Relaxed structures from a DFT study of a Si vacancy near the interface of Si4O5N2 on Si(001)

They can include metastable forms and reference structures, such as a clean host or a free molecule. Learned potentials proposed many of the starting structures, and made any amorphous part.

A periodic cell (H6N22O54Si153, charge -2), relaxed in r2SCAN:
235
Lattice="11.5491 0 0 0 11.5491 0 -0.5436 -0.5228 28.8671" pbc="T T T"
O 10.827 6.83 0.313
O 0.401 11.423 0.341
O 3.3 11.381 0.343
Si 9.3 4.013 0.427
O 5.061 6.044 0.585
Si 10.297 11.435 0.608
Si 2.191 3.608 0.699
Si 4.516 7.558 0.702
Si 4.935 11.264 0.665
Si 5.182 3.298 0.825
Si 2.227 7.653 1.044
Si 1.845 11.413 1.156
Si 9.451 6.26 1.279
Si 9.569 1.935 1.793
Si 9.593 9.423 1.842
O 5.489 8.082 1.9
Si 5.51 5.278 2.013
Si 1.789 5.592 2.045
Si 5.505 1.489 2.15
Si 1.844 1.887 2.275
Si 5.556 9.685 2.312
Si 1.801 9.49 2.416
Si 7.611 5.795 3.041
Si 7.621 1.817 3.242
Si 11.236 5.766 3.161
Si 7.706 9.725 3.306
Si 11.336 1.972 3.409
Si 3.676 5.61 3.48
Si 11.279 9.563 3.477
Si 3.717 1.782 3.644
Si 3.695 9.629 3.747
Si 7.581 3.86 4.537
Si 7.536 7.662 4.572
Si 11.335 3.92 4.707
Si 11.367 7.577 4.726
Si 7.593 -0.003 4.759
Si 11.366 -0.007 4.758
Si 3.714 3.762 4.901
Si 3.717 7.563 4.856
Si 3.651 -0.04 5.062
Si 1.706 3.798 6.145
Si 5.723 3.798 6.099
Si 9.422 3.804 6.074
Si 1.729 7.602 6.134
Si 5.696 7.618 6.107
Si 9.419 7.601 6.056
Si 1.661 -0.031 6.238
Si 5.69 -0.046 6.19
Si 9.476 -0.032 6.156
Si 5.665 1.881 7.511
Si 9.459 1.888 7.504
Si 1.751 5.706 7.536
Si 5.675 5.706 7.499
Si 9.427 5.709 7.484
Si 1.716 9.54 7.497
Si 5.645 9.54 7.498
Si 9.453 9.537 7.457
Si 1.718 1.893 7.552
Si 3.699 1.855 8.845
Si 3.668 9.556 8.822
Si 7.552 1.838 8.897
Si 11.365 1.854 8.911
Si 3.715 5.7 8.866
Si 7.551 5.696 8.911
Si 11.358 5.695 8.885
Si 7.555 9.547 8.873
Si 11.362 9.541 8.865
Si 3.677 -0.088 10.218
Si 3.699 3.748 10.226
Si 7.535 3.748 10.248
Si -0.167 7.644 10.243
Si 3.675 7.658 10.218
Si -0.168 -0.097 10.267
Si 7.537 -0.093 10.275
Si -0.17 3.76 10.264
Si 7.544 7.642 10.252
Si 1.78 -0.113 11.64
Si 5.574 -0.102 11.622
Si 1.782 3.713 11.607
Si 5.609 3.74 11.605
Si 9.446 3.699 11.599
Si 1.759 7.61 11.626
Si 5.594 7.708 11.585
Si 9.473 7.656 11.609
Si 9.466 -0.101 11.653
Si 5.55 5.744 12.835
Si 9.49 5.664 12.832
Si 1.766 5.637 12.945
Si 1.757 1.802 13.035
Si 5.573 1.806 12.995
Si 9.451 1.808 13.038
Si 1.812 9.515 13.051
Si 9.459 9.545 13.056
Si 5.623 9.575 13.084
Si 7.526 5.811 14.04
Si -0.203 5.481 14.242
Si 3.705 5.709 14.3
Si -0.175 1.745 14.428
Si 3.684 1.847 14.424
Si 7.487 1.76 14.372
Si -0.143 9.46 14.389
Si 3.721 9.496 14.508
Si 7.563 9.658 14.502
Si 7.34 3.892 15.287
Si -0.118 7.4 15.533
Si 7.541 7.581 15.595
Si 3.623 3.84 15.744
Si -0.185 -0.2 15.814
Si 3.74 -0.071 15.812
Si -0.254 3.645 15.83
Si 3.747 7.507 15.869
Si 7.621 0.013 16.058
Si 9.074 3.877 16.756
Si 5.636 4.471 16.806
Si 9.494 7.1 16.79
Si 1.699 6.898 16.926
Si 1.752 0.195 17.029
Si 5.795 6.827 16.959
H 1.738 1.693 17.064
Si 1.715 4.387 17.075
Si 5.579 -0.027 17.32
N 9.293 5.443 17.431
Si 9.676 -0.03 17.497
O 8.31 2.774 17.792
O 1.388 7.841 18.244
O 5.373 10.126 18.229
N 5.643 1.358 18.443
O 6.052 3.966 18.355
N 9.766 7.642 18.434
O 6.298 6.991 18.523
O 9.455 10.235 18.473
O 10.232 1.098 18.589
Si 6.905 2.605 18.617
O 1.99 3.72 18.567
Si 9.695 6.016 18.973
Si 1.847 -0.055 19.366
Si 9.378 8.941 19.442
O 11.125 5.457 19.496
N 3.563 -0.105 19.627
O 3.432 8.666 19.583
Si 4.442 9.943 19.576
Si 1.821 8.37 19.702
Si 4.536 1.326 19.812
Si 7.136 7.065 19.916
N 1.046 1.486 19.965
Si 1.919 3.042 20.048
Si 10.874 1.301 20.086
O 7.405 2.3 20.119
N 7.799 8.666 20.056
N 1.193 9.984 20.053
N 8.483 5.929 20.154
N 3.474 2.516 20.604
O 1.36 7.104 20.698
O 10.377 9.015 20.768
O 5.419 9.707 20.843
O 7.567 -0.313 20.863
O 10.142 2.476 20.936
Si 0.435 5.709 20.86
O 10.655 -0.022 20.986
O 1.313 4.294 20.991
H 6.13 6.831 20.953
Si 7.023 9.731 21.135
Si -0.075 10.152 21.21
Si 7.042 1.178 21.259
N 5.362 1.148 21.359
Si 9.009 5.656 21.772
H 2.887 0.478 22.085
Si 3.866 1.569 22.104
N 10.743 5.883 22.074
O 8.629 4.152 22.232
Si 9.246 2.665 22.304
O 7.971 1.665 22.485
O 8.096 6.711 22.589
O 7.326 9.258 22.666
O 0.593 10.204 22.69
O 5.656 7.43 23.433
Si 7.245 7.809 23.418
O 10.156 2.41 23.598
O 3.934 1.957 23.682
H 1.16 4.603 23.789
Si 10.933 6.108 23.79
O 10.78 7.662 24.24
Si 1.008 10.757 24.194
H 7.078 4.317 24.348
N 0.848 5.405 24.32
O 2.509 -0.17 24.397
O 3.247 8.063 24.401
O 0.012 0.422 24.521
O 9.604 5.454 24.473
Si 4.727 7.48 24.763
Si 10.514 1.569 24.939
Si 3.583 0.934 24.956
N 7.846 7.685 25.017
N 7.085 4.895 25.174
N 0.866 9.393 25.213
O 4.935 0.172 25.425
O 4.586 5.975 25.383
Si 8.371 6.005 25.395
Si 10.905 8.65 25.536
O 9.237 0.84 25.618
Si 2.203 8.425 25.61
O 9.813 9.829 25.604
O -0.341 2.631 25.923
N 5.405 8.559 25.916
Si 1.324 5.465 25.986
O 3.025 1.838 26.173
Si 5.71 5.074 26.179
O 1.804 6.989 26.247
Si 7.093 8.705 26.222
N 7.298 10.444 26.153
O 2.448 4.362 26.348
Si 8.915 10.967 26.355
Si 5.944 -0.151 26.692
O 2.954 9.322 26.71
N 5.06 3.592 26.755
O 10.871 7.799 26.914
Si 3.38 3.213 27.017
N -0.017 5.141 27.005
N 8.857 6.033 27.008
Si 4.454 9.076 27.235
O 6.486 1.254 27.286
Si -0.392 3.482 27.303
O 6.27 5.948 27.417
Si 10.426 6.345 27.566
O 7.484 8.186 27.723
O 9.227 -0.487 27.927
Si 6.046 2.703 27.912
N 5.083 10.523 27.92
O 9.751 3.291 28.008
Si 7.627 6.553 28.133
O 0.665 2.802 28.3
O 4.388 7.875 28.274
O 7.356 3.458 28.429
H 1.108 7.368 28.574
N 3.165 2.985 28.732

A periodic cell (H6N22O54Si153, charge -2), relaxed in r2SCAN:
235
Lattice="11.5491 0 0 0 11.5491 0 -0.5436 -0.5228 28.8671" pbc="T T T"
O 10.391 4.531 0.001
Si 8.868 8.053 0.157
O 3.312 11.323 0.329
O 0.408 11.404 0.282
Si 10.323 0.057 0.493
O 5.239 6.02 0.505
Si 4.562 7.487 0.641
Si 5.209 3.281 0.733
Si 2.202 3.525 0.696
Si 4.948 11.253 0.671
Si 2.264 7.509 1.015
Si 1.851 11.34 1.121
Si 9.841 4.375 1.617
O 5.502 8.039 1.846
Si 9.4 9.692 1.838
Si 5.605 5.199 1.949
Si 9.676 1.95 1.954
Si 5.554 1.48 2.086
Si 1.924 5.454 2.058
Si 1.879 1.785 2.268
Si 1.791 9.375 2.331
Si 5.499 9.63 2.303
Si 7.748 5.479 2.97
Si 11.431 5.329 3.211
Si 7.644 1.694 3.253
Si 11.251 9.321 3.359
Si 7.59 9.625 3.377
Si 11.432 1.711 3.504
Si 3.811 5.527 3.468
Si 3.772 1.703 3.607
Si 3.649 9.526 3.726
Si 7.589 7.459 4.514
Si 7.602 3.689 4.588
Si 11.313 7.326 4.623
Si 11.449 3.625 4.844
Si 3.747 7.466 4.844
Si 11.376 11.271 4.763
Si 7.601 11.447 4.8
Si 3.779 3.664 4.886
Si 3.676 11.416 5.026
Si 9.43 7.457 6.041
Si 5.754 3.683 6.129
Si 9.464 3.662 6.109
Si 1.72 7.439 6.065
Si 5.739 7.509 6.082
Si 1.816 3.65 6.209
Si 1.695 11.347 6.223
Si 5.69 11.388 6.206
Si 9.496 11.379 6.173
Si 9.471 9.398 7.446
Si 5.688 1.765 7.532
Si 9.49 1.756 7.525
Si 1.774 5.594 7.536
Si 5.693 5.611 7.495
Si 9.455 5.587 7.489
Si 1.738 9.374 7.471
Si 5.666 9.418 7.496
Si 1.756 1.726 7.561
Si 3.685 9.438 8.817
Si 3.723 1.732 8.865
Si 7.577 1.731 8.912
Si -0.152 1.753 8.919
Si -0.167 5.603 8.889
Si 3.738 5.617 8.868
Si 7.571 5.606 8.91
Si -0.163 9.439 8.852
Si 7.577 9.445 8.871
Si 3.708 3.657 10.223
Si -0.146 7.559 10.248
Si 3.696 7.566 10.236
Si 3.687 11.349 10.23
Si -0.146 3.671 10.267
Si 7.55 3.659 10.25
Si 7.563 7.552 10.26
Si -0.147 11.357 10.271
Si 7.555 11.354 10.284
Si 5.589 -0.181 11.626
Si 1.798 3.648 11.614
Si 9.465 3.63 11.6
Si 5.618 3.67 11.602
Si 1.778 7.549 11.632
Si 5.615 7.642 11.594
Si 9.494 7.595 11.612
Si 1.792 -0.176 11.651
Si 9.486 -0.171 11.657
Si 9.509 5.604 12.832
Si 5.558 5.678 12.837
Si 1.778 5.581 12.948
Si 1.765 1.745 13.044
Si 5.574 1.739 12.993
Si 9.464 1.746 13.046
Si 1.826 9.46 13.058
Si 5.636 9.517 13.096
Si 9.473 9.488 13.066
Si 7.539 5.765 14.036
Si -0.188 5.451 14.255
Si 3.712 5.674 14.309
Si -0.164 1.719 14.445
Si 7.492 1.722 14.374
Si 3.69 1.81 14.437
Si -0.128 9.431 14.401
Si 3.729 9.465 14.523
Si 7.575 9.629 14.513
Si 7.343 3.857 15.292
Si -0.108 7.378 15.546
Si 7.541 7.547 15.579
Si -0.172 -0.221 15.828
Si 3.746 -0.098 15.835
Si -0.245 3.631 15.846
Si 3.626 3.812 15.755
Si 3.741 7.481 15.875
Si 7.634 -0.011 16.068
Si 9.08 3.877 16.757
Si 5.639 4.455 16.806
Si 9.492 7.106 16.782
Si 5.793 6.806 16.942
Si 1.698 6.907 16.959
Si 1.757 0.167 17.064
H 1.739 1.664 17.112
Si 1.719 4.392 17.081
Si 5.593 -0.033 17.334
N 9.277 5.45 17.429
Si 9.694 -0.002 17.503
O 8.318 2.787 17.809
O 1.389 7.891 18.265
O 5.37 10.132 18.262
O 6.049 3.967 18.366
N 9.761 7.658 18.437
N 5.668 1.355 18.467
O 6.291 7.016 18.507
O 9.5 10.271 18.501
O 10.239 1.163 18.579
Si 6.916 2.619 18.63
O 1.994 3.718 18.574
Si 9.682 6.029 18.961
Si 1.846 -0.042 19.413
Si 9.391 8.965 19.446
O 11.117 5.457 19.467
O 3.417 8.696 19.638
Si 4.438 9.964 19.605
N 3.568 -0.081 19.666
Si 1.805 8.4 19.737
Si 4.556 1.342 19.825
Si 7.125 7.103 19.894
N 1.046 1.505 20
N 7.8 8.701 20.045
Si 10.865 1.357 20.083
O 7.426 2.349 20.14
Si 1.927 3.054 20.054
N 8.463 5.954 20.144
N 1.191 10.013 20.159
N 3.487 2.539 20.609
O 1.345 7.111 20.707
O 7.577 -0.265 20.849
Si 0.427 5.713 20.824
O 10.364 9.05 20.803
O 10.573 0.017 20.924
H 6.12 6.877 20.934
O 5.429 9.74 20.869
O 10.187 2.526 21.004
O 1.316 4.313 20.989
Si 7.037 9.78 21.115
Si -0.134 10.232 21.249
Si 7.073 1.224 21.274
N 5.389 1.197 21.383
Si 8.978 5.688 21.754
N 10.724 5.88 22.024
H 2.931 0.507 22.117
Si 3.888 1.617 22.105
O 8.6 4.192 22.253
Si 9.271 2.725 22.357
O 8.021 1.688 22.505
O 8.053 6.753 22.572
O 7.369 9.333 22.655
O 0.406 10.495 22.778
O 5.621 7.584 23.402
Si 7.228 7.888 23.384
O 3.935 2.043 23.68
O 10.149 2.57 23.712
Si 10.907 6.235 23.697
H 1.124 4.742 23.86
O 10.768 7.852 23.899
H 7.004 4.394 24.071
Si 0.897 10.987 24.278
O 2.438 -0.045 24.389
N 0.753 5.521 24.39
O 9.579 5.62 24.403
O 3.19 8.212 24.396
Si 4.663 7.588 24.708
O 0.009 0.69 24.84
Si 3.522 1.043 24.941
N 6.961 4.944 24.916
N 7.81 7.734 25
Si 10.358 1.768 25.116
O 4.437 6.031 25.175
Si 10.808 8.774 25.243
N 0.79 9.53 25.194
Si 8.26 6.027 25.259
O 9.725 9.954 25.397
O 4.848 0.283 25.487
O 9.041 0.917 25.509
Si 2.129 8.559 25.601
Si 5.556 5.091 25.898
N 5.386 8.56 25.945
O 2.861 1.951 26.1
Si 1.222 5.591 26.058
N 7.229 10.499 26.125
Si 7.081 8.745 26.226
Si 8.839 11.038 26.242
O 10.579 2.824 26.333
O 1.726 7.126 26.26
O 2.344 4.486 26.42
O 10.659 7.76 26.473
N 4.944 3.637 26.594
Si 5.914 -0.059 26.698
O 2.927 9.432 26.691
N 8.76 5.808 26.863
Si 3.283 3.278 26.968
O 6.164 6.003 27.108
O 6.501 1.371 27.244
N -0.083 5.283 27.155
Si 4.416 9.131 27.225
Si 10.254 6.468 27.353
Si 10.938 3.712 27.669
O 7.709 8.386 27.706
O 9.273 -0.398 27.804
Si 6.023 2.864 27.761
N 5.095 10.557 27.922
Si 7.47 5.521 27.978
O 7.271 3.875 28.072
O 4.321 7.92 28.26
O 0.562 2.844 28.352
H 1.075 7.19 28.573
N 3.153 2.946 28.671
O 9.925 7.074 28.825

A periodic cell (H6N22O54Si153, charge -2), relaxed in r2SCAN:
235
Lattice="11.5491 0 0 0 11.5491 0 -0.5436 -0.5228 28.8671" pbc="T T T"
O 6.731 3.66 0.031
O 10.419 4.513 0.009
O 10.825 7.47 0.088
O 3.285 11.323 0.338
O 0.369 11.407 0.324
Si 10.269 11.528 0.507
Si 4.934 11.259 0.614
Si 2.323 3.581 0.656
O 5.194 6.013 0.655
Si 4.579 7.503 0.673
Si 5.336 3.407 0.82
Si 9.431 7.217 0.992
Si 2.287 7.557 1.039
Si 1.829 11.373 1.131
Si 9.75 4.892 1.583
O 5.568 8.092 1.825
Si 9.607 2.044 1.886
Si 9.508 9.488 1.936
Si 5.561 1.493 2.054
Si 5.536 5.265 2.137
Si 1.915 5.495 2.072
Si 1.883 1.845 2.239
Si 5.539 9.676 2.282
Si 1.803 9.416 2.361
Si 7.678 5.437 3.167
Si 7.636 1.694 3.254
Si 11.409 5.408 3.265
Si 11.392 1.802 3.437
Si 7.627 9.6 3.393
Si 11.313 9.394 3.479
Si 3.777 1.734 3.579
Si 3.728 5.594 3.565
Si 3.684 9.566 3.721
Si 7.591 7.47 4.567
Si 7.542 3.638 4.685
Si 11.353 7.384 4.698
Si 11.434 3.667 4.845
Si 11.398 11.383 4.772
Si 7.616 11.45 4.798
Si 3.753 3.675 4.91
Si 3.725 7.533 4.895
Si 3.686 -0.09 5.019
Si 9.452 3.672 6.131
Si 1.726 7.491 6.137
Si 5.728 7.503 6.111
Si 9.441 7.485 6.077
Si 1.791 3.663 6.224
Si 5.705 3.66 6.193
Si 1.709 11.406 6.23
Si 5.698 11.4 6.202
Si 9.508 11.412 6.177
Si 5.68 5.609 7.53
Si 9.449 5.602 7.513
Si 1.732 9.437 7.499
Si 5.675 9.434 7.502
Si 9.48 9.436 7.473
Si 5.664 1.749 7.572
Si 1.754 1.756 7.594
Si 9.487 1.771 7.55
Si 1.775 5.609 7.561
Si 3.689 9.454 8.825
Si 3.713 1.735 8.902
Si 7.57 1.744 8.93
Si -0.155 1.765 8.944
Si 3.729 5.624 8.899
Si 7.565 5.618 8.931
Si 11.38 5.618 8.908
Si -0.162 9.469 8.88
Si 7.577 9.468 8.886
Si 3.709 3.664 10.244
Si 3.687 7.584 10.245
Si -0.149 -0.176 10.296
Si 7.555 -0.177 10.305
Si -0.151 3.685 10.281
Si 7.547 3.671 10.266
Si -0.147 7.576 10.259
Si 7.559 7.57 10.271
Si 3.691 11.351 10.25
Si 5.589 -0.171 11.647
Si 9.462 3.641 11.612
Si 1.795 3.656 11.625
Si 5.618 3.68 11.622
Si 1.771 7.559 11.649
Si 9.491 7.605 11.623
Si 5.608 7.656 11.605
Si 1.794 -0.182 11.668
Si 9.484 -0.16 11.676
Si 9.505 5.613 12.84
Si 5.555 5.693 12.847
Si 1.768 1.751 13.047
Si 5.578 1.751 13.012
Si 1.776 5.586 12.958
Si 9.464 1.758 13.054
Si 1.821 9.464 13.082
Si 5.635 9.523 13.111
Si 9.472 9.495 13.077
Si 7.537 5.777 14.038
Si -0.191 5.451 14.255
Si 3.709 5.679 14.315
Si -0.161 1.718 14.441
Si 7.497 1.727 14.382
Si 3.685 1.815 14.441
Si -0.135 9.435 14.415
Si 3.73 9.468 14.533
Si 7.576 9.633 14.519
Si 7.344 3.864 15.287
Si -0.109 7.375 15.544
Si 7.546 7.553 15.586
Si -0.173 -0.214 15.832
Si 3.738 -0.092 15.835
Si -0.246 3.625 15.842
Si 3.622 3.815 15.758
Si 3.741 7.482 15.884
Si 7.633 -0.002 16.074
Si 9.079 3.874 16.755
Si 5.638 4.453 16.804
Si 9.498 7.096 16.786
Si 5.794 6.808 16.946
Si 1.692 6.905 16.964
Si 1.753 0.166 17.068
H 1.749 1.665 17.091
Si 1.714 4.383 17.089
Si 5.585 -0.024 17.328
N 9.296 5.441 17.423
Si 9.694 0.002 17.511
O 8.308 2.777 17.784
O 5.354 10.125 18.22
O 1.372 7.882 18.26
O 6.053 3.967 18.356
N 9.773 7.651 18.426
N 5.66 1.359 18.451
O 6.298 6.996 18.499
O 9.506 10.257 18.477
O 10.235 1.174 18.569
Si 6.914 2.614 18.626
O 1.985 3.706 18.57
Si 9.695 6.021 18.964
Si 1.839 -0.045 19.419
Si 9.39 8.956 19.436
O 11.13 5.457 19.468
N 3.563 -0.082 19.632
O 3.407 8.691 19.593
Si 4.426 9.96 19.57
Si 1.797 8.394 19.735
Si 4.549 1.34 19.82
Si 7.135 7.087 19.893
N 1.039 1.498 19.995
N 7.794 8.696 20.009
Si 10.857 1.354 20.086
O 7.434 2.34 20.123
Si 1.924 3.048 20.06
N 8.472 5.939 20.129
N 1.186 10.008 20.146
N 3.485 2.533 20.596
O 1.348 7.107 20.702
O 7.568 -0.27 20.808
Si 0.426 5.71 20.843
O 10.364 9.034 20.785
O 5.418 9.737 20.821
O 10.549 -0.007 20.877
H 6.117 6.866 20.918
O 10.194 2.509 21.023
O 1.316 4.306 20.986
Si 7.024 9.776 21.08
Si -0.144 10.226 21.238
Si 7.075 1.216 21.262
N 5.391 1.195 21.361
Si 8.982 5.677 21.756
N 10.725 5.881 22.035
H 2.953 0.493 22.089
Si 3.894 1.615 22.106
O 8.606 4.18 22.232
Si 9.266 2.716 22.378
O 8.022 1.667 22.491
O 8.06 6.769 22.514
O 7.325 9.317 22.607
O 0.389 10.51 22.748
O 5.569 7.551 23.318
Si 7.175 7.858 23.321
O 3.926 2.054 23.663
O 10.112 2.571 23.747
Si 10.924 6.182 23.732
H 1.056 4.589 23.838
O 10.799 7.784 24.014
O 2.393 0.015 24.345
N 0.779 5.42 24.346
O 3.131 8.175 24.303
Si 0.876 11.005 24.259
O 9.576 5.592 24.423
H 7.208 4.187 24.57
Si 4.614 7.576 24.636
O -0.029 0.685 24.82
Si 3.517 1.044 24.93
N 6.974 5.101 24.93
N 7.767 7.778 24.917
Si 10.339 1.764 25.155
N 0.793 9.55 25.151
O 4.481 6.084 25.262
Si 8.294 6.113 25.281
Si 10.826 8.796 25.299
O 4.795 0.163 25.374
O 9.705 9.949 25.382
Si 2.101 8.525 25.534
O 9.036 0.909 25.566
N 5.292 8.616 25.818
Si 5.627 5.163 26.011
Si 1.26 5.523 26.017
N 7.188 10.514 26.041
O 2.955 1.943 26.139
Si 6.973 8.806 26.069
O 1.698 7.082 26.158
Si 8.8 11.011 26.245
O 10.63 2.798 26.363
N 5.045 3.663 26.514
O 2.394 4.462 26.45
Si 5.819 -0.126 26.635
O 10.781 7.93 26.642
O 2.87 9.349 26.678
N 8.785 6.138 26.903
Si 3.447 3.297 26.954
N -0.089 5.286 27.071
Si 4.369 9.056 27.183
O 6.252 1.245 27.281
Si 6.648 2.895 27.283
O 6.184 6.031 27.298
Si 10.358 6.557 27.389
O 7.372 8.325 27.574
Si 10.96 3.737 27.677
O 9.21 11.03 27.822
Si 7.518 6.714 27.934
N 5.03 10.475 27.876
O 4.306 7.826 28.206
O 0.667 2.943 28.336
H 1.206 7.22 28.548
N 3.322 2.986 28.688

A periodic cell (H6N22O54Si153), relaxed in r2SCAN:
235
Lattice="11.5491 0 0 0 11.5491 0 -0.5436 -0.5228 28.8671" pbc="T T T"
O 10.362 4.566 0.045
Si 8.859 8.07 0.134
O 3.304 11.335 0.343
O 0.387 11.428 0.315
Si 10.302 0.075 0.476
O 5.223 6.021 0.509
Si 4.56 7.496 0.641
Si 5.193 3.267 0.719
Si 2.184 3.524 0.695
Si 4.942 11.252 0.66
Si 2.261 7.517 1.007
Si 1.843 11.35 1.129
Si 9.85 4.401 1.654
Si 9.397 9.7 1.831
Si 5.582 5.188 1.934
O 5.492 8.029 1.865
Si 9.655 1.963 1.969
Si 5.543 1.475 2.09
Si 1.926 5.461 2.054
Si 1.876 1.791 2.281
Si 1.79 9.378 2.328
Si 5.492 9.629 2.296
Si 7.739 5.413 2.965
Si 11.447 5.345 3.24
Si 7.63 1.681 3.264
Si 11.251 9.329 3.353
Si 7.589 9.629 3.364
Si 11.427 1.726 3.513
Si 3.804 5.525 3.474
Si 3.77 1.698 3.616
Si 3.647 9.528 3.724
Si 7.636 7.452 4.465
Si 7.604 3.657 4.614
Si 11.331 7.346 4.633
Si 3.75 7.465 4.832
Si 11.37 11.274 4.754
Si 7.595 11.436 4.807
Si 11.452 3.629 4.858
Si 3.779 3.66 4.891
Si 3.672 11.412 5.03
Si 9.444 7.449 6.036
Si 5.757 7.469 6.04
Si 5.746 3.669 6.144
Si 9.468 3.656 6.121
Si 1.734 7.441 6.068
Si 1.82 3.648 6.217
Si 1.688 11.351 6.216
Si 5.686 11.381 6.206
Si 9.497 11.374 6.17
Si 9.493 1.745 7.532
Si 5.687 1.751 7.539
Si 1.778 5.594 7.541
Si 5.705 5.602 7.499
Si 9.456 5.585 7.497
Si 1.743 9.378 7.466
Si 5.698 9.393 7.468
Si 9.477 9.395 7.452
Si 1.754 1.722 7.565
Si 3.704 9.414 8.791
Si -0.147 1.747 8.925
Si 3.725 1.723 8.866
Si 7.579 1.723 8.915
Si -0.162 5.598 8.894
Si 3.743 5.611 8.869
Si 7.575 5.599 8.919
Si -0.153 9.429 8.852
Si 7.584 9.433 8.873
Si 3.714 3.649 10.218
Si -0.14 7.552 10.249
Si 3.702 7.56 10.23
Si 3.71 11.329 10.212
Si -0.144 3.664 10.268
Si 7.557 3.651 10.253
Si 7.569 7.545 10.266
Si -0.137 11.345 10.267
Si 7.565 11.347 10.285
Si 1.809 -0.201 11.64
Si 5.598 -0.192 11.628
Si 1.804 3.64 11.611
Si 9.471 3.623 11.603
Si 5.623 3.66 11.604
Si 1.782 7.54 11.635
Si 5.617 7.634 11.597
Si 9.5 7.585 11.618
Si 9.497 -0.182 11.656
Si 9.515 5.594 12.836
Si 5.562 5.671 12.838
Si 1.784 5.569 12.949
Si 1.78 1.731 13.031
Si 5.585 1.731 12.998
Si 9.475 1.736 13.042
Si 1.833 9.45 13.065
Si 5.644 9.507 13.099
Si 9.483 9.48 13.068
Si 7.544 5.758 14.032
Si -0.181 5.439 14.253
Si 3.716 5.662 14.306
Si -0.149 1.703 14.434
Si 7.505 1.709 14.372
Si 3.696 1.797 14.434
Si -0.122 9.423 14.406
Si 3.74 9.455 14.524
Si 7.584 9.621 14.509
Si 7.353 3.847 15.283
Si -0.1 7.365 15.544
Si 7.553 7.539 15.577
Si -0.159 -0.227 15.83
Si 3.751 -0.109 15.836
Si -0.236 3.614 15.839
Si 3.631 3.801 15.752
Si 3.749 7.469 15.873
Si 7.64 -0.016 16.072
Si 9.086 3.864 16.756
Si 5.647 4.443 16.8
Si 9.501 7.091 16.786
Si 5.801 6.801 16.942
Si 1.703 6.9 16.966
Si 1.767 0.153 17.071
H 1.762 1.653 17.092
Si 1.725 4.375 17.087
Si 5.595 -0.04 17.34
N 9.289 5.435 17.425
Si 9.704 -0.01 17.51
O 8.318 2.768 17.789
O 5.366 10.119 18.249
O 1.394 7.881 18.264
O 6.06 3.959 18.353
N 9.765 7.647 18.431
N 5.671 1.349 18.46
O 6.299 7.004 18.498
O 9.506 10.254 18.486
O 10.246 1.16 18.572
Si 6.923 2.607 18.628
O 1.996 3.703 18.571
Si 9.686 6.018 18.965
Si 1.849 -0.049 19.426
Si 9.394 8.955 19.445
O 11.121 5.448 19.466
O 3.418 8.688 19.628
Si 4.439 9.955 19.601
N 3.573 -0.087 19.657
Si 1.807 8.392 19.743
Si 4.559 1.336 19.826
Si 7.126 7.096 19.893
N 1.048 1.496 19.999
N 7.802 8.694 20.036
Si 10.866 1.352 20.085
O 7.437 2.34 20.132
Si 1.93 3.046 20.059
N 8.464 5.947 20.141
N 1.194 10.006 20.164
N 3.49 2.532 20.607
O 1.345 7.104 20.707
O 7.582 -0.271 20.838
Si 0.427 5.705 20.828
O 10.367 9.041 20.798
O 10.567 0.006 20.909
H 6.115 6.873 20.927
O 5.433 9.734 20.859
O 10.194 2.521 21.007
O 1.318 4.305 20.987
Si 7.04 9.776 21.108
Si 7.082 1.218 21.272
Si -0.137 10.228 21.252
N 5.397 1.195 21.379
Si 8.975 5.681 21.755
N 10.722 5.873 22.026
H 2.946 0.498 22.118
Si 3.896 1.614 22.106
O 8.596 4.186 22.253
Si 9.275 2.722 22.36
O 8.031 1.678 22.502
O 8.044 6.744 22.571
O 7.369 9.327 22.647
O 0.391 10.505 22.782
O 5.611 7.584 23.399
Si 7.219 7.884 23.376
O 3.933 2.047 23.679
O 10.148 2.581 23.722
Si 10.9 6.233 23.699
H 1.123 4.744 23.872
O 10.762 7.851 23.897
H 6.993 4.392 24.081
Si 0.884 10.996 24.283
O 2.426 -0.037 24.391
N 0.741 5.516 24.403
O 9.573 5.621 24.413
O 3.175 8.216 24.401
Si 4.648 7.592 24.701
O -0.002 0.698 24.86
Si 3.51 1.049 24.937
N 6.951 4.945 24.926
N 7.8 7.735 24.997
Si 10.346 1.778 25.125
O 4.421 6.036 25.176
Si 10.798 8.779 25.234
N 0.778 9.536 25.198
Si 8.251 6.031 25.257
O 9.711 9.958 25.392
O 4.835 0.292 25.492
O 9.025 0.928 25.509
Si 2.114 8.562 25.604
Si 5.541 5.1 25.895
N 5.374 8.563 25.941
O 2.85 1.958 26.099
Si 1.207 5.596 26.067
N 7.217 10.507 26.121
Si 7.069 8.754 26.211
Si 8.827 11.045 26.226
O 1.71 7.13 26.272
O 10.544 2.83 26.36
O 2.327 4.493 26.447
O 10.645 7.768 26.47
N 4.933 3.645 26.602
Si 5.906 -0.049 26.692
O 2.913 9.427 26.704
N 8.744 5.817 26.871
Si 3.271 3.281 26.964
O 6.142 6.008 27.115
O 6.496 1.378 27.25
N -0.1 5.289 27.173
Si 4.408 9.136 27.218
Si 10.241 6.481 27.351
Si 10.904 3.728 27.686
O 7.698 8.402 27.7
O 9.261 -0.39 27.796
Si 6.016 2.871 27.755
N 5.087 10.565 27.921
Si 7.45 5.532 27.974
O 7.252 3.888 28.109
O 4.333 7.939 28.277
O 0.51 2.847 28.392
H 1.062 7.187 28.571
N 3.132 2.937 28.674
O 9.915 7.094 28.825
